Relaxed structures: Pm-3m BaZrO3(110) on I-42d CdSnAs2(110)

2 cells of BaZrO3(110) on 1 of CdSnAs2(110), with [1-1-1] along [1-11]; the film is strained by +3.2% and +1.1% in the plane and −1.1% along its normal. The learned potential PET-MAD placed the film on the substrate, for up to three pairs of terminations. DFT then relaxed up to 6 Å on each side of the interface, with the rest of the substrate held and the rest of the film rigid, and the same atoms of each slab alone.

The interface (22 As, 14 Ba, 11 Cd, 42 O, 11 Sn and 14 Zr atoms), relaxed in r2SCAN+rVV10:
114
Lattice="7.3937 0 0 -2.3263 7.0182 0 0 0 57.6" pbc="T T F"
As 2.459 6.305 7.114
As -0.15 2.714 7.383
Sn 6.97 0.182 7.973
Cd 2.219 3.846 7.969
Cd 1.462 6.981 9.502
Sn 6.2 3.55 9.632
As 3.746 2.615 9.704
As -1.072 6.177 9.664
As 0.027 2.658 11.802
Sn 2.511 3.5 11.832
As 2.559 6.132 11.804
Cd 7.38 0.013 11.851
Sn 3.697 0 13.982
As 3.737 2.616 13.962
Cd -1.163 3.509 13.982
As -1.1 6.157 14.001
Sn 0 0 16.146
Cd 2.534 3.509 16.146
As 2.597 6.157 16.126
As 0.04 2.616 16.165
Cd 3.697 0 18.31
As 3.76 2.648 18.329
Sn -1.163 3.509 18.31
As -1.123 6.125 18.291
Cd 0 0 20.474
As 0.063 2.648 20.455
Sn 2.534 3.509 20.474
As 2.574 6.125 20.494
Sn 3.697 0 22.638
As 3.737 2.616 22.619
Cd -1.163 3.509 22.638
As -1.1 6.157 22.658
As 0.001 2.617 24.84
Cd 2.487 3.512 24.754
As 2.595 6.155 24.779
Sn -2.326 7.016 24.787
As 3.741 2.62 26.901
As -1.05 6.131 26.883
Sn 6.188 3.526 26.974
Cd 1.487 7.002 27.027
Sn 2.37 3.574 28.881
Cd 4.852 6.892 28.862
As -0.056 2.626 29.128
As 2.34 6.168 29.342
O 2.794 2.439 30.567
O 5.358 5.61 30.772
Ba 5.126 2.976 31.772
Ba 0.167 6.472 31.823
Zr 1.437 2.872 32.036
Zr 3.97 6.316 31.979
O 0.147 1.224 32.093
O 2.661 4.71 32.24
O 4.905 0.506 33.131
O 0.01 3.985 33.101
O 2.485 2.087 33.494
O 5.012 5.664 33.566
Zr 3.886 1.15 34.797
O 5.135 2.928 34.831
Zr -0.996 4.675 34.808
O 0.284 6.422 34.829
Ba 0.168 1.121 34.855
Ba 2.732 4.645 34.887
O 5.085 0.287 36.277
O 2.655 2.042 36.277
O 0.225 3.797 36.277
O 5.189 5.551 36.277
O 0.173 1.165 37.743
Zr 1.44 2.919 37.743
Ba 5.137 2.919 37.743
O 2.707 4.674 37.743
Ba 0.277 6.428 37.743
Zr 3.974 6.428 37.743
O 5.085 0.287 39.21
O 2.655 2.042 39.21
O 0.225 3.797 39.21
O 5.189 5.551 39.21
Ba 0.173 1.165 40.676
Zr 3.87 1.165 40.676
O 5.137 2.919 40.676
Zr -0.99 4.674 40.676
Ba 2.707 4.674 40.676
O 0.277 6.428 40.676
O 5.085 0.287 42.142
O 2.655 2.042 42.142
O 0.225 3.797 42.142
O 5.189 5.551 42.142
O 0.173 1.165 43.608
Zr 1.44 2.919 43.608
Ba 5.137 2.919 43.608
O 2.707 4.674 43.608
Ba 0.277 6.428 43.608
Zr 3.974 6.428 43.608
O 5.085 0.287 45.075
O 2.655 2.042 45.075
O 0.225 3.797 45.075
O 5.189 5.551 45.075
Ba 0.187 1.165 46.499
Ba 2.721 4.674 46.499
Zr 3.896 1.154 46.559
O 5.129 2.925 46.552
Zr -0.964 4.663 46.559
O 0.269 6.434 46.552
O 2.46 2.185 47.765
O 4.994 5.694 47.765
O 4.888 0.426 48.211
O 0.028 3.935 48.211
Zr 1.605 2.814 49.405
Zr 4.138 6.323 49.405
O 0.069 1.238 49.457
Ba 5.137 2.928 49.541
O 2.603 4.747 49.457
Ba 0.276 6.437 49.541
O 2.875 1.882 50.495
O 5.409 5.391 50.495

The strained slab of Pm-3m BaZrO3(110) alone (14 Ba, 42 O and 14 Zr atoms), relaxed in r2SCAN+rVV10:
70
Lattice="7.3937 0 0 -2.3263 7.0182 0 0 0 33.6" pbc="T T F"
O 2.853 1.894 6.984
O 5.387 5.403 6.984
Ba 5.122 2.926 7.935
Ba 0.262 6.436 7.934
O 0.062 1.238 8.041
O 2.596 4.748 8.041
Zr 1.585 2.813 8.084
Zr 4.119 6.321 8.084
O 4.874 0.434 9.264
O 0.014 3.943 9.264
O 2.451 2.185 9.718
O 4.984 5.694 9.718
Zr 3.885 1.151 10.922
O 5.121 2.925 10.929
Zr -0.975 4.66 10.922
O 0.261 6.434 10.929
Ba 0.177 1.159 10.982
Ba 2.71 4.668 10.983
O 5.076 0.287 12.403
O 2.646 2.042 12.403
O 0.216 3.796 12.403
O 5.18 5.551 12.403
O 0.165 1.165 13.869
Zr 1.431 2.919 13.869
Ba 5.128 2.919 13.869
O 2.698 4.674 13.869
Ba 0.268 6.428 13.869
Zr 3.965 6.428 13.869
O 5.076 0.287 15.335
O 2.646 2.042 15.335
O 0.216 3.796 15.335
O 5.18 5.551 15.335
Ba 0.165 1.165 16.801
Zr 3.861 1.165 16.801
O 5.128 2.919 16.801
Zr -0.999 4.674 16.801
Ba 2.698 4.674 16.801
O 0.268 6.428 16.801
O 5.076 0.287 18.268
O 2.646 2.042 18.268
O 0.216 3.796 18.268
O 5.18 5.551 18.268
O 0.165 1.165 19.734
Zr 1.431 2.919 19.734
Ba 5.128 2.919 19.734
O 2.698 4.674 19.734
Ba 0.268 6.428 19.734
Zr 3.965 6.428 19.734
O 5.076 0.287 21.2
O 2.646 2.042 21.2
O 0.216 3.796 21.2
O 5.18 5.551 21.2
Ba 0.178 1.165 22.624
Ba 2.712 4.674 22.624
Zr 3.888 1.153 22.684
O 5.12 2.925 22.678
Zr -0.972 4.663 22.684
O 0.26 6.434 22.678
O 2.452 2.185 23.89
O 4.985 5.694 23.89
O 4.879 0.425 24.336
O 0.019 3.934 24.336
Zr 1.596 2.814 25.53
Zr 4.13 6.323 25.53
O 0.061 1.237 25.583
O 2.594 4.747 25.583
Ba 5.128 2.928 25.666
Ba 0.268 6.437 25.666
O 2.867 1.882 26.621
O 5.4 5.391 26.621
